Relaxed surfaces of ZnB6N6 (P31m)

Miller indices refer to the conventional cell with roughly a = 8.7 Å, c = 11.9 Å. A slab's termination, or an adsorbate's site, needn't be the most stable one. Unless it was free, the lattice is the bulk crystal's, which may come from another functional.

A (0001) slab (24 B, 24 N and 4 Zn atoms), relaxed in r2SCAN with the first 4 atoms held:
52
Lattice="8.6616 0 0 -4.3308 7.5012 0 0 0 22.8484" pbc="T T F"
Zn 1.495 0 10.576
Zn -0.747 1.294 10.576
Zn 3.584 6.207 10.576
Zn 0 0 12.708
B 0 0 6.993
N 1.444 0 6.994
B 4.331 0 7.023
N 5.774 0 7.015
B 6.496 1.25 7.012
N -0.722 1.25 6.994
B 2.165 1.251 7.012
N 3.609 1.25 7.024
B 0 2.501 7.012
N 1.444 2.501 7.015
B 4.331 2.5 7.027
N 5.775 2.5 7.024
B -2.165 3.75 7.023
N -0.722 3.75 7.024
B 2.166 3.751 7.023
N 3.609 3.751 7.024
N -2.887 5.001 7.015
B 0 5.001 7.027
N 1.444 5.001 7.024
B 4.331 5.001 7.012
B -2.165 6.251 7.012
N -0.722 6.251 7.024
B 2.165 6.251 7.012
N 3.609 6.251 6.994
N 4.331 0 15.838
B 5.774 0 15.84
N 2.166 1.25 15.844
B 3.61 1.25 15.837
N 6.496 1.25 15.844
N 0 2.501 15.844
B 1.444 2.501 15.84
N 4.331 2.5 15.836
B 5.774 2.501 15.837
B 3.609 3.75 15.837
N -2.166 3.751 15.838
B -0.722 3.751 15.837
N 2.165 3.75 15.838
B -2.887 5.001 15.84
N 0 5.001 15.836
B 1.443 5 15.837
N 4.331 5.001 15.844
N -2.165 6.251 15.844
B -0.721 6.251 15.837
N 2.165 6.251 15.844
N 0 0 15.859
B 1.447 0 15.851
B -0.723 1.253 15.851
B 3.608 6.248 15.851

A (0001) slab (24 B, 24 N and 4 Zn atoms), relaxed in r2SCAN with the first 27 atoms held:
52
Lattice="8.6616 0 0 -4.3308 7.5012 0 0 0 23.1096" pbc="T T F"
B 0 0 10.402
N 1.444 0 10.403
B 4.331 0 10.428
N 5.774 0 10.422
B 6.496 1.25 10.418
N -0.722 1.25 10.403
B 2.165 1.251 10.418
N 3.609 1.25 10.43
B 0 2.501 10.418
N 1.444 2.501 10.422
B 4.331 2.5 10.431
N 5.775 2.5 10.43
B -2.165 3.75 10.428
N -0.722 3.75 10.43
B 2.165 3.751 10.428
N 3.609 3.751 10.43
N -2.887 5.001 10.422
B 0 5.001 10.431
N 1.444 5.001 10.43
B 4.331 5.001 10.418
B -2.166 6.251 10.418
N -0.722 6.251 10.43
B 2.165 6.251 10.418
N 3.609 6.251 10.403
Zn 1.495 0 14.008
Zn -0.747 1.294 14.008
Zn 3.584 6.207 14.008
N 0 0 6.981
B 1.444 0 6.984
N 4.331 0 6.985
B 5.774 0 6.986
B -0.722 1.25 6.984
N 2.165 1.25 6.983
B 3.609 1.25 6.986
N 6.496 1.25 6.983
N 0 2.5 6.983
B 1.444 2.5 6.986
N 4.331 2.5 6.985
B 5.774 2.5 6.986
N -2.165 3.751 6.985
B -0.722 3.751 6.986
N 2.165 3.751 6.985
B 3.609 3.751 6.986
B -2.887 5.001 6.986
N 0 5.001 6.985
B 1.444 5.001 6.986
N 4.331 5.001 6.983
N -2.165 6.251 6.983
B -0.722 6.251 6.986
N 2.165 6.251 6.983
B 3.609 6.251 6.984
Zn 0 0 16.144
